Relaxed point defects in In2ZnGeN4 (Pmn21)

Each is one defect in a periodic cell, named by the atoms that it adds and removes. Nearby atoms may have rearranged, and its site needn't be the most stable one. Unless it was free, the lattice is the bulk crystal's, which may come from another functional.

N in place of one Zn atom (Ge8In16N33Zn7, charge -1), loosely relaxed in r2SCAN:
64
Lattice="6.744 5.8128 -5.4573 6.744 -5.8128 -5.4573 -6.744 5.8128 -5.4573" pbc="T T T"
N 6.74 5.098 -14.325
In 5.062 3.98 -13.607
In 8.418 3.98 -13.609
Zn 3.356 6.736 -13.618
N 6.742 1.013 -11.671
N 3.366 0.745 -11.59
N 10.118 0.747 -11.589
N 2.116 3.806 -11.593
N 3.283 6.611 -11.572
N 8.434 4.049 -11.446
N 5.052 4.05 -11.444
N 1.774 9.782 -11.45
In 1.694 1.891 -10.89
In 4.997 1.958 -10.944
In 8.485 1.957 -10.942
Ge 3.429 4.856 -10.905
Zn 6.743 4.961 -10.87
Zn -0.004 10.739 -10.898
In 1.571 7.706 -10.814
N 3.375 -0.913 -9.033
N 10.107 -0.913 -9.033
N 6.741 -0.828 -9.043
N 3.402 4.902 -9.033
N 6.741 5.067 -8.833
N -1.597 1.863 -8.729
N 1.589 1.863 -8.729
N 5.164 1.855 -8.739
N 8.316 1.856 -8.737
N -0.004 5.114 -8.686
N -1.603 7.696 -8.652
N 1.597 7.695 -8.652
Ge 6.74 0.907 -8.451
In 5.073 -1.889 -8.179
In 8.408 -1.888 -8.177
Zn 3.38 0.922 -8.16
Ge -0.004 1.015 -8.161
In -1.674 3.973 -8.241
In 1.666 3.973 -8.243
Zn 3.396 6.746 -8.162
In 5.068 3.942 -8.146
In 8.413 3.943 -8.146
Ge -0.003 6.822 -8.086
N 6.738 0.405 -6.522
N 6.741 -4.854 -6.3
N -0.002 0.996 -6.291
N 4.63 -2.001 -6.133
N 6.739 -0.731 -6.118
N 3.456 0.799 -6.115
N -1.818 3.965 -6.054
N 1.814 3.966 -6.056
N 4.965 3.969 -5.993
Zn -0.002 4.883 -5.588
In -1.734 1.914 -5.465
In 1.73 1.915 -5.465
In 5.045 -3.92 -5.433
Ge 3.311 -0.957 -5.447
In 5.17 1.893 -5.356
Ge -3.368 4.834 -5.442
Ge 3.363 4.834 -5.442
N 3.336 -0.911 -3.576
N -1.578 1.845 -3.307
N 1.571 1.846 -3.307
Zn 3.343 0.934 -2.705
Ge -0.003 0.995 -2.715

N in place of one Zn atom (Ge8In16N33Zn7, charge -3), loosely relaxed in r2SCAN:
64
Lattice="6.744 5.8128 -5.4573 6.744 -5.8128 -5.4573 -6.744 5.8128 -5.4573" pbc="T T T"
N 6.762 5.126 -14.349
In 5.09 3.999 -13.608
In 8.454 3.991 -13.626
N 6.789 1.043 -11.677
N 3.406 0.784 -11.612
N 2.133 3.827 -11.594
N 3.255 6.648 -11.587
N 5.047 4.085 -11.452
N 8.326 4.148 -11.467
N 1.809 9.815 -11.488
In 8.549 2.023 -11.019
In 1.732 1.912 -10.895
In 5.061 1.975 -10.908
Ge 3.428 4.888 -10.916
Zn 6.685 5.033 -10.85
In 1.401 7.692 -10.938
Zn 0.023 10.733 -10.93
N 3.379 -0.857 -9.066
N 10.136 -0.897 -9.035
N 3.424 4.92 -9.042
N 6.767 -0.75 -8.938
N 8.42 1.907 -8.881
N -1.56 1.904 -8.756
N 5.216 1.877 -8.751
N 6.757 5.086 -8.814
N 1.617 1.893 -8.73
N 0.029 5.134 -8.668
N 1.625 7.721 -8.687
N -1.588 7.721 -8.613
In 5.075 -1.869 -8.25
In 8.426 -1.859 -8.178
Ge 0.023 1.039 -8.178
Zn 3.453 0.971 -8.171
Zn 10.1 0.965 -8.193
In 8.45 3.936 -8.188
In -1.65 4.005 -8.221
In 1.698 3.999 -8.213
Zn -3.359 6.772 -8.179
Zn 3.395 6.775 -8.191
Ge 6.861 1.002 -8.118
In 5.085 3.933 -8.14
Ge 0.031 6.857 -8.088
N 4.198 -2.256 -6.361
N 6.766 -4.822 -6.305
N -0.012 1.061 -6.309
N 3.39 6.513 -6.175
N 6.258 -0.28 -6.055
N 3.498 0.821 -6.123
N -1.795 4.011 -6.041
N 1.817 3.966 -6.03
N 4.971 3.964 -5.987
N 6.448 -1.398 -5.9
In 5.032 -3.944 -5.458
Ge 3.249 -0.948 -5.5
In -1.767 1.945 -5.493
In 1.757 1.911 -5.473
Ge -3.369 4.874 -5.469
Zn 0.031 4.956 -5.503
In 5.304 1.868 -5.352
Ge 3.384 4.825 -5.445
N 3.378 -0.887 -3.624
N -1.547 1.855 -3.348
N 1.597 1.864 -3.317
Ge 0.02 1.017 -2.724

N in place of one Zn atom (Ge8In16N33Zn7, charge +2, atomic moments summing to 0.7 μB), loosely relaxed in r2SCAN:
64
Lattice="6.744 5.8128 -5.4573 6.744 -5.8128 -5.4573 -6.744 5.8128 -5.4573" pbc="T T T"
N 6.747 5.063 -14.348
In 5.056 3.997 -13.608
In 8.437 3.994 -13.617
N 3.38 0.738 -11.604
N 10.115 0.745 -11.608
N 3.388 6.551 -11.618
N 1.981 3.869 -11.533
N 1.794 9.753 -11.483
N 8.493 3.948 -11.446
N 5.029 3.954 -11.441
In 1.692 1.873 -10.933
In 5.051 1.862 -10.924
In 8.438 1.857 -10.919
Ge 3.434 4.812 -10.917
Zn 6.756 4.898 -10.902
In 1.806 7.719 -10.851
Zn 0.009 10.702 -10.913
N -0.034 5.335 -10.671
N -0.018 5.315 -9.35
N 3.397 -0.936 -9.061
N 10.101 -0.935 -9.066
N 3.369 4.895 -9.042
N 6.753 -0.817 -8.899
N 6.752 5.048 -8.881
N -1.57 1.843 -8.766
N 1.576 1.843 -8.768
N 5.192 1.812 -8.674
N 8.299 1.809 -8.671
N -1.623 7.725 -8.718
N 1.63 7.723 -8.72
In 1.715 3.892 -8.251
In 5.072 -1.912 -8.186
In 8.436 -1.911 -8.158
Zn 3.376 0.897 -8.192
Ge 6.743 0.878 -8.224
Zn 10.116 0.894 -8.19
Ge 0.005 0.972 -8.186
In -1.707 3.89 -8.236
In 5.084 3.932 -8.189
In 8.411 3.928 -8.179
Zn 3.411 6.737 -8.169
Ge 0.005 6.97 -8.227
N 0.003 6.704 -6.382
N 0.006 0.918 -6.325
N 3.362 0.747 -6.159
N 4.749 -1.96 -6.089
N -1.764 3.962 -6.08
N 1.773 3.971 -6.09
N 4.961 3.951 -6.032
N 6.736 0.649 -5.912
In 5.071 -3.968 -5.467
In -1.669 1.879 -5.469
In 1.672 1.892 -5.47
Ge -3.355 4.827 -5.468
Ge 3.364 4.831 -5.47
Zn 0.005 4.865 -5.506
Ge 3.31 -0.977 -5.441
In 4.936 1.926 -5.39
N 3.383 -0.917 -3.573
N -1.574 1.833 -3.311
N 1.583 1.837 -3.316
Zn 3.337 0.93 -2.703
Ge 0.008 0.97 -2.736
N 0.011 0.91 -0.869

N in place of one Zn atom (Ge8In16N33Zn7, charge -2, atomic moments summing to 0.7 μB), loosely relaxed in r2SCAN:
64
Lattice="6.744 5.8128 -5.4573 6.744 -5.8128 -5.4573 -6.744 5.8128 -5.4573" pbc="T T T"
N 6.766 5.126 -14.359
In 5.097 3.996 -13.632
In 8.455 3.997 -13.626
N 6.785 1.061 -11.666
N 3.404 0.774 -11.635
N 2.108 3.827 -11.618
N 3.264 6.639 -11.608
N 5.031 4.081 -11.472
N 8.32 4.146 -11.462
N 1.794 9.809 -11.499
In 8.555 2.029 -11.023
In 1.449 7.686 -10.95
In 1.735 1.905 -10.91
In 5.043 1.982 -10.931
Ge 3.413 4.881 -10.934
Zn 6.678 5.023 -10.876
N 3.371 -0.852 -9.075
N 3.407 4.928 -9.058
N 10.147 -0.886 -9.044
N 6.767 -0.715 -8.903
N 8.418 1.931 -8.861
N -1.563 1.902 -8.769
N 5.2 1.908 -8.763
N 6.754 5.106 -8.84
N 1.618 1.893 -8.746
N -1.569 7.714 -8.678
N 1.608 7.726 -8.714
N 0.036 5.116 -8.538
In 8.445 -1.856 -8.208
In 5.064 -1.849 -8.246
Ge 0.022 1.041 -8.19
Zn 3.435 0.969 -8.189
Zn 10.117 0.97 -8.207
Ge 6.842 1.064 -8.227
In -1.661 3.986 -8.193
In 1.717 3.981 -8.191
In 5.081 3.974 -8.16
In 8.45 3.98 -8.202
Zn 3.399 6.787 -8.199
Ge 0.032 6.864 -8.078
N 4.207 -2.262 -6.377
N 6.766 -4.818 -6.319
N -0.012 1.053 -6.322
N 3.382 6.512 -6.183
N 3.491 0.805 -6.145
N 6.189 -0.516 -5.966
N -1.795 4.005 -6.021
N 1.813 3.966 -6.008
N 4.982 3.97 -6.005
In 5.034 -3.943 -5.471
Ge 3.256 -0.962 -5.513
In -1.761 1.936 -5.49
In 1.753 1.903 -5.481
Ge -3.374 4.867 -5.473
Zn 6.766 4.937 -5.474
Zn 0.029 4.967 -5.503
N 6.57 -1.403 -5.386
In 5.269 1.871 -5.419
Ge 3.387 4.825 -5.449
N 3.398 -0.889 -3.638
N -1.548 1.872 -3.35
N 1.605 1.866 -3.326
Ge 0.02 1.032 -2.737
Zn 3.394 0.959 -2.747

N in place of one Ge atom (Ge7In16N33Zn8, charge +1), loosely relaxed in r2SCAN:
64
Lattice="6.744 5.8128 -5.4573 6.744 -5.8128 -5.4573 -6.744 5.8128 -5.4573" pbc="T T T"
N 6.571 5.405 -14.164
In 4.975 3.868 -13.619
In 8.37 4.106 -13.603
N 6.733 0.935 -11.76
N 10.128 0.766 -11.58
N 3.331 6.591 -11.617
N 1.797 3.942 -11.517
N 4.933 3.96 -11.48
N 8.52 3.995 -11.461
N 1.732 9.809 -11.426
In 5.02 1.86 -10.907
In 8.431 1.901 -10.936
Ge 3.347 4.848 -10.922
Zn 6.711 4.83 -10.925
In 1.667 7.722 -10.859
In 1.726 1.884 -10.736
N 3.411 5.016 -9.064
N 3.368 -0.927 -9.042
N 10.093 -0.943 -9.036
N 6.742 -0.764 -8.86
N 0.015 5.085 -8.896
N 6.741 5.06 -8.908
N 5.256 1.88 -8.761
N 8.354 1.861 -8.763
N -1.593 7.657 -8.768
N 1.538 7.786 -8.698
N -1.387 1.609 -8.599
N 1.901 1.978 -8.641
In 8.392 -1.987 -8.234
Zn 3.505 0.946 -8.214
Ge 6.785 0.975 -8.174
In 5.041 3.95 -8.204
In 8.403 3.932 -8.159
In 1.735 3.999 -8.225
Ge -0.009 6.815 -8.167
Zn 3.38 6.815 -8.169
In 5.059 -1.879 -8.147
Zn 9.965 0.837 -8.148
In -1.59 3.906 -8.14
N -0.579 0.686 -7.996
N -0.246 0.803 -6.677
N 6.818 -4.831 -6.345
N 6.754 0.932 -6.302
N 3.413 0.687 -6.159
N -3.395 6.565 -6.191
N 4.964 -1.923 -5.959
N -1.805 3.954 -6.013
N 1.762 3.991 -6.038
N 4.954 3.983 -6.006
In 1.673 1.845 -5.822
Zn 6.769 -0.928 -5.479
In -1.75 1.89 -5.45
In 5.042 1.879 -5.477
Ge -3.39 4.849 -5.459
Ge 3.347 4.829 -5.452
Zn 6.704 4.969 -5.515
In 5.107 -4.009 -5.422
Ge 3.391 -1.019 -5.412
Zn -0.008 4.905 -5.437
N 3.418 -1.03 -3.541
N 1.566 1.793 -3.526
N -1.554 1.87 -3.316
Zn 3.329 0.885 -2.781
Ge 0.031 0.99 -2.776

N in place of one Ge atom (Ge7In16N33Zn8, charge -1), loosely relaxed in r2SCAN:
64
Lattice="6.744 5.8128 -5.4573 6.744 -5.8128 -5.4573 -6.744 5.8128 -5.4573" pbc="T T T"
N 6.585 5.374 -14.192
In 5.032 3.95 -13.614
In 8.329 4.15 -13.617
N 6.722 0.933 -11.751
N 10.13 0.774 -11.575
N 3.293 6.574 -11.598
N 1.761 3.94 -11.515
N 4.883 3.938 -11.451
N 8.507 3.998 -11.464
N 1.73 9.799 -11.43
Zn 6.669 4.879 -10.959
In 4.997 1.858 -10.899
In 8.427 1.905 -10.929
Ge 3.312 4.84 -10.904
In 1.723 1.872 -10.755
In 1.663 7.717 -10.845
N 10.062 -0.971 -9.037
N 3.378 -0.947 -9.046
N 3.391 5.037 -9.046
N 6.74 -0.773 -8.855
N 6.73 5.047 -8.909
N -0.002 5.092 -8.886
N 8.371 1.842 -8.754
N 5.28 1.87 -8.758
N 2.042 2.036 -8.712
N -1.617 7.671 -8.747
N 1.52 7.8 -8.684
N -1.495 1.608 -8.592
In 8.396 -2.001 -8.233
In 5.059 -1.903 -8.158
Zn 3.535 0.921 -8.199
Zn 10.078 0.856 -8.16
Ge 6.803 0.967 -8.167
In -1.592 3.827 -8.172
In 5.018 3.939 -8.213
In 8.393 3.918 -8.162
In 1.719 4.002 -8.215
Ge -0.033 6.824 -8.162
Zn 3.373 6.834 -8.163
N -0.311 0.864 -8.117
N -0.178 0.84 -6.655
N 6.797 -4.837 -6.342
N 6.742 0.934 -6.292
N -3.394 6.537 -6.199
N 3.413 0.698 -6.144
N 4.947 -1.921 -5.976
N -1.806 3.929 -6.023
N 1.759 3.984 -6.035
N 4.947 3.991 -6.017
In 1.62 1.821 -5.826
Zn 6.748 -0.93 -5.473
In -1.727 1.831 -5.501
In 5.032 1.896 -5.454
Ge -3.383 4.826 -5.463
In 5.111 -4.002 -5.359
Ge 3.38 -1.015 -5.417
Ge 3.339 4.829 -5.443
Zn -0.018 4.891 -5.44
Zn 6.707 4.985 -5.429
N 3.414 -1.042 -3.544
N 1.564 1.776 -3.511
N -1.556 1.859 -3.335
Zn 3.337 0.877 -2.784
Ge 0.022 0.978 -2.772

N in place of one Ge atom (Ge7In16N33Zn8, charge -3), loosely relaxed in r2SCAN:
64
Lattice="6.744 5.8128 -5.4573 6.744 -5.8128 -5.4573 -6.744 5.8128 -5.4573" pbc="T T T"
N 6.776 4.919 -14.46
In 8.457 3.943 -13.579
Zn 3.342 6.726 -13.565
In 5.078 3.877 -13.549
N 6.129 6.201 -12.717
N 6.815 0.991 -11.717
N 3.387 0.749 -11.582
N 1.806 4.015 -11.467
N 3.47 6.592 -11.536
N 1.852 9.762 -11.528
N 4.936 3.903 -11.391
N 8.588 3.967 -11.43
Zn 6.77 4.913 -10.968
Zn 0.025 4.913 -10.881
Ge 3.386 4.851 -10.851
In 1.766 7.704 -10.896
In 5.06 1.83 -10.836
In 1.713 1.902 -10.811
In 8.576 1.875 -10.806
N 3.392 -0.946 -9.028
N 10.175 -0.943 -9
N 3.406 4.939 -8.996
N 6.745 -0.739 -8.851
N 6.795 5.067 -8.879
N 1.832 1.958 -8.753
N 0.048 5.083 -8.834
N 5.159 1.842 -8.688
N 8.224 1.831 -8.691
N -1.544 7.647 -8.714
N 1.619 7.682 -8.731
N -0.358 0.348 -8.477
In 8.539 3.903 -8.252
In 5.089 -1.91 -8.188
In 8.432 -1.851 -8.166
Zn 3.356 0.953 -8.154
In 5.093 3.939 -8.196
In -1.689 4.009 -8.194
Zn 3.437 6.761 -8.182
Ge 6.704 0.977 -8.112
In 1.719 3.911 -8.131
Zn -3.399 6.827 -8.14
Ge 0.052 6.81 -8.133
N 6.766 -4.861 -6.286
N 6.752 0.966 -6.235
N 3.423 6.539 -6.168
N 3.315 0.8 -6.119
N 4.998 -1.783 -6.042
N -1.733 4.002 -6.011
N 1.825 3.969 -5.954
N 4.985 3.954 -6.028
In -1.402 1.862 -5.61
In 1.48 1.821 -5.489
Zn 6.806 4.882 -5.549
In 5.099 -3.927 -5.353
Ge 3.422 -0.931 -5.415
In 5.01 1.889 -5.417
Ge -3.337 4.826 -5.446
Ge 3.413 4.827 -5.431
Zn 0.056 4.92 -5.442
N 4.241 -3.494 -3.555
N 3.367 -0.725 -3.57
N -1.551 1.848 -3.317
N 1.601 1.905 -3.227
Ge 0.03 1.006 -2.709

N in place of one Ge atom (Ge7In16N33Zn8, charge +2, atomic moments summing to 0.7 μB), loosely relaxed in r2SCAN:
64
Lattice="6.744 5.8128 -5.4573 6.744 -5.8128 -5.4573 -6.744 5.8128 -5.4573" pbc="T T T"
N 6.616 5.425 -14.162
In 4.99 3.89 -13.624
In 8.376 4.055 -13.602
N 6.737 0.926 -11.763
N 10.117 0.755 -11.59
N 3.342 6.585 -11.612
N 1.793 3.964 -11.524
N 4.941 3.97 -11.484
N 8.515 3.982 -11.462
N 1.731 9.808 -11.425
In 1.721 1.89 -10.926
In 5.038 1.867 -10.91
In 8.428 1.892 -10.926
Ge 3.352 4.843 -10.918
Zn 6.72 4.833 -10.933
In 1.666 7.717 -10.871
N 3.385 4.952 -9.051
N 3.356 -0.933 -9.033
N 10.101 -0.931 -9.039
N 6.723 -0.761 -8.864
N -0.008 5.078 -8.894
N 6.739 5.063 -8.917
N 5.218 1.875 -8.754
N 8.332 1.86 -8.754
N 2.011 2.037 -8.82
N -1.589 7.671 -8.766
N 1.543 7.755 -8.71
N -1.328 1.638 -8.605
In 5.052 -1.899 -8.153
In 8.386 -1.942 -8.233
Zn 3.502 0.908 -8.192
Ge 6.76 0.974 -8.17
In 5.056 3.949 -8.193
In 8.397 3.935 -8.158
In 1.688 4.032 -8.179
Ge -0.014 6.815 -8.169
Zn 3.37 6.791 -8.178
Zn 9.943 0.832 -8.138
In -1.626 3.923 -8.132
N -0.493 0.733 -8.012
N -0.163 0.855 -6.681
N 6.776 -4.851 -6.344
N 6.744 0.926 -6.301
N 3.381 0.699 -6.155
N -3.367 6.555 -6.192
N 4.956 -1.919 -5.965
N -1.811 3.951 -6.007
N 1.76 3.959 -6.02
N 4.954 3.977 -6.003
In 1.688 1.845 -5.621
Zn 6.753 -0.929 -5.477
In -1.735 1.885 -5.468
In 5.042 1.876 -5.473
Ge -3.392 4.842 -5.45
Ge 3.353 4.826 -5.454
Zn 6.706 4.952 -5.508
In 5.081 -4.005 -5.419
Ge 3.379 -1.023 -5.42
Zn -0.026 4.906 -5.434
N 3.401 -1.015 -3.551
N 1.565 1.807 -3.431
N -1.572 1.851 -3.328
Zn 3.356 0.884 -2.769
Ge 0.004 0.981 -2.767

N in place of one Ge atom (Ge7In16N33Zn8, charge -2, atomic moments summing to 0.7 μB), loosely relaxed in r2SCAN:
64
Lattice="6.744 5.8128 -5.4573 6.744 -5.8128 -5.4573 -6.744 5.8128 -5.4573" pbc="T T T"
N 6.742 5.043 -14.265
In 5.028 3.882 -13.577
In 8.461 3.914 -13.585
N 6.758 0.979 -11.752
N 3.448 6.589 -11.577
N 1.786 4.016 -11.491
N 1.781 9.784 -11.471
N 4.898 3.881 -11.43
N 8.588 3.918 -11.441
In 5.008 1.816 -10.855
In 8.505 1.837 -10.865
Zn 6.749 4.704 -10.899
Zn 0.011 4.917 -10.914
Ge 3.369 4.851 -10.879
In 1.745 7.699 -10.907
Zn 0.016 10.772 -10.905
In 1.688 1.91 -10.827
N 3.37 -0.941 -9.034
N 10.14 -0.932 -9.028
N 3.405 4.962 -9.023
N 6.748 -0.73 -8.877
N 0.021 5.096 -8.874
N 6.759 5.064 -8.894
N 1.918 1.999 -8.788
N -2.058 2.093 -8.834
N 5.19 1.855 -8.711
N 8.278 1.855 -8.724
N -1.57 7.659 -8.749
N 1.599 7.676 -8.746
In 5.083 -1.893 -8.213
In 8.419 -1.866 -8.188
Zn 3.388 0.947 -8.174
Zn 10.073 0.94 -8.166
In 1.7 3.943 -8.186
In 5.059 3.938 -8.183
In 8.466 3.931 -8.196
In -1.683 3.993 -8.2
Ge 0.019 6.812 -8.166
Zn 3.432 6.77 -8.204
N -0.144 0.413 -8.104
Ge 6.738 0.99 -8.147
N -0.242 0.327 -6.835
N 6.742 -4.843 -6.313
N 6.75 0.968 -6.273
N -3.397 6.554 -6.162
N 3.418 6.57 -6.183
N 4.969 -1.783 -6.058
N 3.301 0.79 -6.129
N -1.771 4.01 -6.017
N 1.817 4.024 -6.01
N 4.992 3.976 -6.002
In -1.491 1.882 -5.628
In 1.533 1.901 -5.544
In 5.011 1.888 -5.451
Ge -3.374 4.836 -5.45
Zn 0.027 4.917 -5.465
In 5.063 -3.884 -5.379
Ge 3.389 -0.945 -5.43
Ge 3.405 4.854 -5.449
N 3.349 -0.816 -3.577
N -1.543 1.859 -3.372
N 1.596 1.882 -3.285
Ge 0.019 1.005 -2.737
Zn 3.344 0.972 -2.721

N in place of one In atom (Ge8In15N33Zn8, charge +2), loosely relaxed in r2SCAN:
64
Lattice="6.744 5.8128 -5.4573 6.744 -5.8128 -5.4573 -6.744 5.8128 -5.4573" pbc="T T T"
N 6.721 4.982 -14.334
In 5.003 3.911 -13.646
In 8.389 3.879 -13.571
N 6.625 0.984 -11.74
N 10.185 0.806 -11.593
N 3.458 6.67 -11.604
N 4.965 4.019 -11.49
N 1.739 9.727 -11.48
N 8.523 3.971 -11.431
N 1.796 4.099 -11.394
N 2.832 0.864 -11.338
In 8.419 1.869 -10.919
In 4.886 1.956 -10.909
Ge 3.381 4.91 -10.938
Zn 6.764 4.939 -10.93
In 1.695 7.633 -10.899
Zn -0.007 10.548 -10.868
N 1.622 1.197 -10.751
N 1.584 1.536 -9.44
N 10.084 -0.932 -9.078
N 3.454 4.945 -9.06
N 3.347 -1.015 -8.988
N 6.765 -0.752 -8.9
N -0.033 5.058 -8.884
N 8.327 1.836 -8.765
N -1.597 1.868 -8.778
N 5.147 1.862 -8.777
N 6.805 5.095 -8.832
N -1.626 7.637 -8.733
N 1.568 7.629 -8.724
In 1.715 3.979 -8.44
Ge -0.092 0.911 -8.29
In 5.115 -1.86 -8.157
Zn 3.46 0.842 -8.24
Zn 10.101 0.914 -8.2
Ge 6.741 0.985 -8.208
In -1.689 3.946 -8.174
In 8.446 3.887 -8.197
In 5.103 3.951 -8.199
Zn 3.404 6.746 -8.159
Ge -0.032 6.785 -8.155
In 8.432 -1.836 -8.047
N 0.062 1.005 -6.427
N 6.719 0.978 -6.337
N 3.358 0.762 -6.206
N 1.805 3.993 -6.203
N 7.209 -4.767 -6.031
N 4.967 -1.819 -6.009
N 4.972 3.995 -6.037
N -1.857 4.064 -6.009
In 5.137 -3.877 -5.457
Zn 6.759 -0.874 -5.479
In 5.033 1.889 -5.468
In 1.732 1.965 -5.508
Zn 0.013 4.932 -5.478
Ge 3.372 4.858 -5.495
Ge 3.367 -0.966 -5.448
In -1.624 1.941 -5.417
Ge -3.482 4.75 -5.371
N 3.368 -0.898 -3.565
N 1.648 1.935 -3.341
N -1.457 1.843 -3.165
Zn 3.317 0.963 -2.805
Ge 0.182 1.006 -2.725

N in place of one In atom (Ge8In15N33Zn8, charge -2), loosely relaxed in r2SCAN:
64
Lattice="6.744 5.8128 -5.4573 6.744 -5.8128 -5.4573 -6.744 5.8128 -5.4573" pbc="T T T"
N 6.747 5.056 -14.329
In 5.054 3.947 -13.632
In 8.413 3.918 -13.628
N 6.615 0.991 -11.735
N 10.233 0.818 -11.565
N 3.412 6.634 -11.624
N 4.899 3.941 -11.479
N 8.531 3.943 -11.469
N 1.745 4.151 -11.493
N 1.749 9.668 -11.459
N 1.688 1.373 -11.227
In 4.763 1.859 -10.963
Ge 3.328 4.874 -10.952
In 8.434 1.858 -10.939
Zn 6.711 4.835 -10.893
In 1.677 7.603 -10.888
Zn 0.033 10.653 -10.894
N 3.356 -0.952 -9.058
N 3.389 4.938 -9.067
N 10.109 -0.928 -9.043
N 6.744 -0.766 -8.887
N 6.761 5.021 -8.867
N -0.043 5.088 -8.896
N -1.526 1.832 -8.788
N 5.124 1.838 -8.808
N 8.314 1.815 -8.781
N 1.559 7.635 -8.709
N -1.627 7.665 -8.73
In 1.667 3.932 -8.339
In 5.072 -1.872 -8.178
Zn 3.363 0.898 -8.198
Zn 10.137 0.924 -8.208
Ge 6.715 0.973 -8.216
N 1.624 1.861 -8.184
In -1.665 3.898 -8.185
In 5.044 3.921 -8.211
In 8.412 3.87 -8.168
Ge -0.05 6.794 -8.151
In 8.427 -1.919 -8.125
Ge 0.017 0.966 -8.109
Zn 3.399 6.736 -8.147
N 6.69 0.984 -6.346
N -0.107 0.845 -6.233
N -3.854 6.598 -6.242
N 3.42 0.692 -6.126
N 1.79 4.099 -6.095
N 4.98 -1.887 -6.016
N -1.817 4.018 -6.022
N 4.958 3.995 -6.032
In 1.687 1.934 -5.743
In 5.322 -3.964 -5.494
Zn 6.739 -0.891 -5.491
Ge -3.464 4.803 -5.471
Zn 0.002 4.927 -5.462
Ge 3.372 4.873 -5.456
Ge 3.386 -1.026 -5.437
In -1.699 1.918 -5.378
In 5.019 1.902 -5.446
N 3.362 -0.983 -3.565
N 1.611 1.894 -3.507
N -1.517 1.832 -3.191
Zn 3.282 0.923 -2.855
Ge 0.147 0.975 -2.802
N 0.497 0.871 -0.849

N in place of one In atom (Ge8In15N33Zn8, charge +3, atomic moments summing to 0.7 μB), loosely relaxed in r2SCAN:
64
Lattice="6.744 5.8128 -5.4573 6.744 -5.8128 -5.4573 -6.744 5.8128 -5.4573" pbc="T T T"
N 6.731 4.992 -14.338
In 5.027 3.9 -13.652
In 8.392 3.883 -13.567
N 6.641 0.971 -11.744
N 10.188 0.79 -11.603
N 3.436 6.654 -11.599
N 4.959 3.988 -11.492
N 1.773 4.254 -11.514
N 1.734 9.744 -11.491
N 8.52 3.963 -11.426
N 2.835 0.898 -11.35
In 4.919 1.925 -10.893
In 8.428 1.859 -10.917
Ge 3.448 4.926 -10.91
Zn 6.77 4.937 -10.929
In 1.691 7.664 -10.888
Zn -0.005 10.551 -10.865
N 1.622 1.25 -10.768
N 1.582 1.585 -9.452
N 10.115 -0.924 -9.072
N 3.428 4.904 -9.051
N 3.338 -0.999 -8.995
N 6.741 -0.75 -8.904
N -0.022 5.043 -8.877
N 8.332 1.827 -8.759
N -1.603 1.869 -8.774
N 5.158 1.859 -8.761
N 6.798 5.097 -8.837
N -1.62 7.628 -8.734
N 1.574 7.629 -8.721
Ge -0.093 0.919 -8.295
In 1.707 4.001 -8.306
In 5.094 -1.868 -8.162
In 8.423 -1.844 -8.196
Zn 3.463 0.847 -8.238
Zn 10.11 0.92 -8.199
Ge 6.749 0.98 -8.203
In -1.7 3.944 -8.171
In 5.113 3.943 -8.19
In 8.443 3.886 -8.209
Zn 3.404 6.741 -8.165
Ge -0.026 6.782 -8.157
N 0.053 0.999 -6.428
N 6.747 0.935 -6.324
N 3.368 0.753 -6.209
N 1.806 3.984 -6.133
N 7.207 -4.737 -6.041
N 4.956 -1.835 -6.012
N 4.982 3.978 -6.034
N -1.867 4.061 -6.009
In 5.123 -3.889 -5.451
Zn 6.685 -0.889 -5.451
In 1.736 1.929 -5.508
In 5.042 1.872 -5.468
Zn -0.004 4.93 -5.475
Ge 3.394 4.853 -5.484
Ge 3.362 -0.972 -5.446
In -1.625 1.944 -5.424
Ge -3.49 4.761 -5.375
N 3.366 -0.898 -3.566
N 1.65 1.916 -3.339
N -1.47 1.838 -3.177
Zn 3.325 0.953 -2.788
Ge 0.169 1.005 -2.724

N in place of one In atom (Ge8In15N33Zn8, charge +1, atomic moments summing to 0.8 μB), loosely relaxed in r2SCAN:
64
Lattice="6.744 5.8128 -5.4573 6.744 -5.8128 -5.4573 -6.744 5.8128 -5.4573" pbc="T T T"
N 6.715 4.968 -14.331
In 5.006 3.908 -13.648
In 8.388 3.878 -13.576
N 6.628 0.986 -11.74
N 10.189 0.807 -11.593
N 3.461 6.671 -11.611
N 4.972 4.021 -11.489
N 1.743 9.719 -11.475
N 8.524 3.972 -11.428
N 1.804 4.101 -11.403
N 2.859 0.867 -11.327
In 8.422 1.869 -10.92
In 4.869 1.951 -10.917
Ge 3.387 4.914 -10.942
Zn 6.765 4.952 -10.923
In 1.698 7.637 -10.9
Zn 0 10.596 -10.881
N 1.626 1.267 -10.757
N 1.563 1.599 -9.384
N 10.083 -0.934 -9.087
N 3.436 4.933 -9.064
N 3.346 -1.013 -8.985
N 6.761 -0.751 -8.905
N -0.024 5.048 -8.883
N 8.326 1.838 -8.764
N -1.58 1.857 -8.777
N 5.142 1.864 -8.778
N 6.802 5.112 -8.82
N -1.628 7.629 -8.726
N 1.567 7.625 -8.723
In 1.704 3.861 -8.526
Ge -0.043 0.909 -8.31
In 5.108 -1.866 -8.162
Zn 3.432 0.85 -8.241
Zn 10.119 0.914 -8.207
Ge 6.735 0.987 -8.21
In -1.682 3.937 -8.172
In 8.439 3.893 -8.188
In 5.097 3.957 -8.201
Zn 3.397 6.728 -8.164
Ge -0.027 6.77 -8.157
In 8.43 -1.833 -8.049
N 0.071 1.006 -6.431
N 6.718 0.978 -6.338
N 3.358 0.765 -6.199
N 1.804 3.99 -6.228
N 7.172 -4.817 -6.032
N 4.962 -1.819 -6.009
N 4.97 3.991 -6.039
N -1.857 4.067 -6.006
In 5.159 -3.883 -5.459
Zn 6.759 -0.878 -5.479
In 5.034 1.892 -5.461
In 1.729 1.97 -5.497
Zn 0.022 4.923 -5.493
Ge 3.365 4.851 -5.51
Ge 3.368 -0.962 -5.44
In -1.616 1.942 -5.424
Ge -3.49 4.781 -5.377
N 3.368 -0.896 -3.555
N 1.646 1.935 -3.33
N -1.461 1.842 -3.174
Ge 0.18 1.021 -2.67
Zn 3.308 0.963 -2.744
